Relaxed structures: P21/c Co2Al9(001) on I4/mmm WSi2(001)

1 cell of Co2Al9(001) on 4 of WSi2(001), with [010] along [100]; the film is strained by +4.6% and +3.1% in the plane and −1.6% along its normal. The learned potential PET-MAD placed the film on the substrate, for up to three pairs of terminations. DFT then relaxed up to 6 Å on each side of the interface, with the rest of the substrate held and the rest of the film rigid, and the same atoms of each slab alone.

The interface (27 Al, 6 Co, 24 Si and 12 W atoms), relaxed in r2SCAN+rVV10:
69
Lattice="6.4072 0 0 0 6.4072 0 0 0 35.84" pbc="T T F"
Si 1.607 1.6 6.633
Si 4.811 1.6 6.633
Si 1.607 4.804 6.633
Si 4.811 4.804 6.633
W 0.003 3.203 7.91
W 3.206 3.203 7.91
W 0.003 6.407 7.91
W 3.206 6.407 7.91
Si 1.605 1.6 9.161
Si 4.809 1.6 9.161
Si 1.605 4.804 9.161
Si 4.809 4.804 9.161
Si 0.001 3.203 10.466
Si 3.205 3.203 10.466
Si 0.001 6.406 10.466
Si 3.205 6.406 10.466
W 1.602 1.602 11.755
W 4.805 1.602 11.755
W 1.602 4.805 11.755
W 4.805 4.805 11.755
Si 0.007 3.2 13.048
Si 0.002 0.008 13.078
Si 3.199 0.007 13.078
Si 3.198 3.204 13.068
Si 1.628 1.552 14.412
Si 4.793 1.598 14.375
Si 1.603 4.83 14.364
Si 4.789 4.849 14.37
W 0.021 3.177 15.549
W 6.385 0.014 15.638
W 3.202 0.029 15.745
W 3.211 3.217 15.675
Si 4.975 4.583 16.839
Si 1.563 4.815 16.877
Si 4.795 1.65 16.973
Si 1.485 2.026 17.229
Co 4.764 6.087 18.274
Al 3.384 3.576 18.509
Al 2.505 0.168 18.684
Al 0.351 4.644 19.055
Al 5.791 1.59 19.229
Co 1.565 2.398 19.581
Al 4.771 5.716 20.632
Al 3.535 1.788 20.89
Al 2.336 4.301 20.933
Al 1.138 0.363 21.005
Al 6.347 2.975 21.383
Co 3.101 6.123 22.378
Al 4.208 3.927 22.826
Al 5.326 0.74 22.866
Al 2.133 1.947 23.18
Al 1.011 5.128 23.224
Co 6.32 2.919 23.754
Al 3.108 6.106 24.764
Al 0.37 0.86 25.105
Al 4.303 2.246 25.054
Al 5.548 4.767 25.092
Al 1.607 3.422 25.527
Co 4.807 0.195 26.461
Al 2.595 1.163 27.049
Al 3.714 4.419 27.027
Al 5.783 2.362 27.247
Al 0.572 5.629 27.258
Co 1.572 3.381 28.016
Al 4.794 0.153 28.871
Al 1.006 1.346 29.246
Al 3.614 2.729 29.175
Al 5.998 4.054 29.293
Al 2.324 5.372 29.254

The strained slab of P21/c Co2Al9(001) alone (27 Al and 6 Co atoms), relaxed in r2SCAN+rVV10:
33
Lattice="6.4072 0 0 0 6.4072 0 0 0 24" pbc="T T F"
Co 4.76 5.747 6.525
Al 3.036 0.891 6.635
Al 3.191 4.045 6.656
Al 6.223 1.117 6.906
Al 0.015 4.161 6.901
Co 1.618 2.537 7.675
Al 4.782 5.701 8.771
Al 3.601 1.893 9.11
Al 1.214 0.57 9.21
Al 2.25 4.234 9.249
Al 6.242 2.91 9.444
Co 3.084 6.173 10.49
Al 5.323 0.771 11.011
Al 4.257 4.003 10.979
Al 2.158 2.015 11.384
Al 0.96 5.204 11.369
Co 6.321 2.961 11.903
Al 3.109 6.148 12.914
Al 4.304 2.288 13.204
Al 5.549 4.809 13.242
Al 0.371 0.902 13.254
Al 1.608 3.463 13.677
Co 4.808 0.236 14.61
Al 2.596 1.205 15.198
Al 3.715 4.461 15.176
Al 5.784 2.404 15.397
Al 0.573 5.671 15.408
Co 1.573 3.423 16.165
Al 4.795 0.195 17.02
Al 3.615 2.77 17.324
Al 1.007 1.388 17.395
Al 5.999 4.096 17.442
Al 2.325 5.414 17.403

The interface (27 Al, 6 Co, 24 Si and 12 W atoms), relaxed in r2SCAN+rVV10:
69
Lattice="6.4072 0 0 0 6.4072 0 0 0 36" pbc="T T F"
Si 1.607 1.6 6.559
Si 4.811 1.6 6.559
Si 1.607 4.804 6.559
Si 4.811 4.804 6.559
W 0.003 3.203 7.836
W 3.206 3.203 7.836
W 0.003 6.407 7.836
W 3.206 6.407 7.836
Si 1.605 1.6 9.086
Si 4.809 1.6 9.086
Si 1.605 4.804 9.086
Si 4.809 4.804 9.086
Si 0.001 3.203 10.392
Si 3.205 3.203 10.392
Si 0.001 6.406 10.392
Si 3.205 6.406 10.392
W 1.602 1.602 11.681
W 4.805 1.602 11.681
W 1.602 4.805 11.681
W 4.805 4.805 11.681
Si 0.001 0.001 12.985
Si 3.204 3.203 12.986
Si 6.406 3.204 12.985
Si 3.204 6.406 12.985
Si 1.607 1.603 14.304
Si 4.805 1.6 14.285
Si 1.603 4.801 14.293
Si 4.803 4.803 14.307
W 0.003 0.002 15.584
W 3.206 3.202 15.593
W 6.406 3.2 15.585
W 3.204 6.404 15.592
Si 1.599 1.615 16.875
Si 4.797 1.592 16.852
Si 1.596 4.796 16.889
Si 4.832 4.824 16.879
Al 6.323 0.094 18.328
Al 3.198 0.176 18.328
Al 6.351 3.039 18.334
Al 3.452 3.243 18.344
Al 1.598 4.771 19.443
Co 4.794 1.564 19.633
Al 2.638 2.432 20.741
Al 3.914 5.696 20.715
Al 0.451 0.441 20.92
Al 5.774 3.68 20.892
Co 1.594 4.649 21.697
Al 4.799 1.455 22.399
Al 2.375 0.137 22.821
Al 3.585 3.997 22.847
Al 1.082 2.611 22.892
Al 6.268 5.23 23.201
Co 3.085 1.944 24.206
Al 5.319 2.913 24.71
Al 4.181 6.134 24.719
Al 1.002 0.913 25.106
Al 2.127 4.135 25.067
Co 6.293 5.109 25.6
Al 3.056 1.984 26.611
Al 5.429 0.577 26.91
Al 4.421 4.369 26.893
Al 0.406 2.952 26.955
Al 1.566 5.592 27.292
Co 4.819 2.358 28.395
Al 3.227 0.688 29.103
Al 2.927 3.757 29.061
Al 6.189 4.092 29.345
Al 0.061 0.931 29.4
Co 1.537 5.577 29.537

The strained slab of P21/c Co2Al9(001) alone (27 Al and 6 Co atoms), relaxed in r2SCAN+rVV10:
33
Lattice="6.4072 0 0 0 6.4072 0 0 0 24" pbc="T T F"
Al 2.747 0.841 6.532
Al 0.424 2.182 6.64
Al 4.183 3.608 6.585
Al 5.483 5.939 6.566
Al 1.568 4.732 6.971
Co 4.762 1.538 7.784
Al 2.561 2.536 8.588
Al 3.778 5.71 8.604
Al 0.494 0.495 8.788
Al 5.792 3.726 8.779
Co 1.594 4.716 9.388
Al 4.782 1.491 10.3
Al 3.554 4.037 10.742
Al 2.319 0.134 10.764
Al 1.091 2.653 10.802
Al 6.288 5.201 11.078
Co 3.096 1.966 12.108
Al 5.331 2.934 12.612
Al 4.192 6.156 12.622
Al 1.014 0.934 13.009
Al 2.139 4.157 12.97
Co 6.304 5.131 13.502
Al 3.068 2.006 14.514
Al 5.441 0.599 14.813
Al 4.433 4.391 14.796
Al 0.417 2.973 14.857
Al 1.577 5.614 15.194
Co 4.831 2.38 16.297
Al 3.239 0.71 17.005
Al 2.938 3.778 16.964
Al 6.2 4.114 17.248
Al 0.072 0.952 17.303
Co 1.548 5.599 17.439
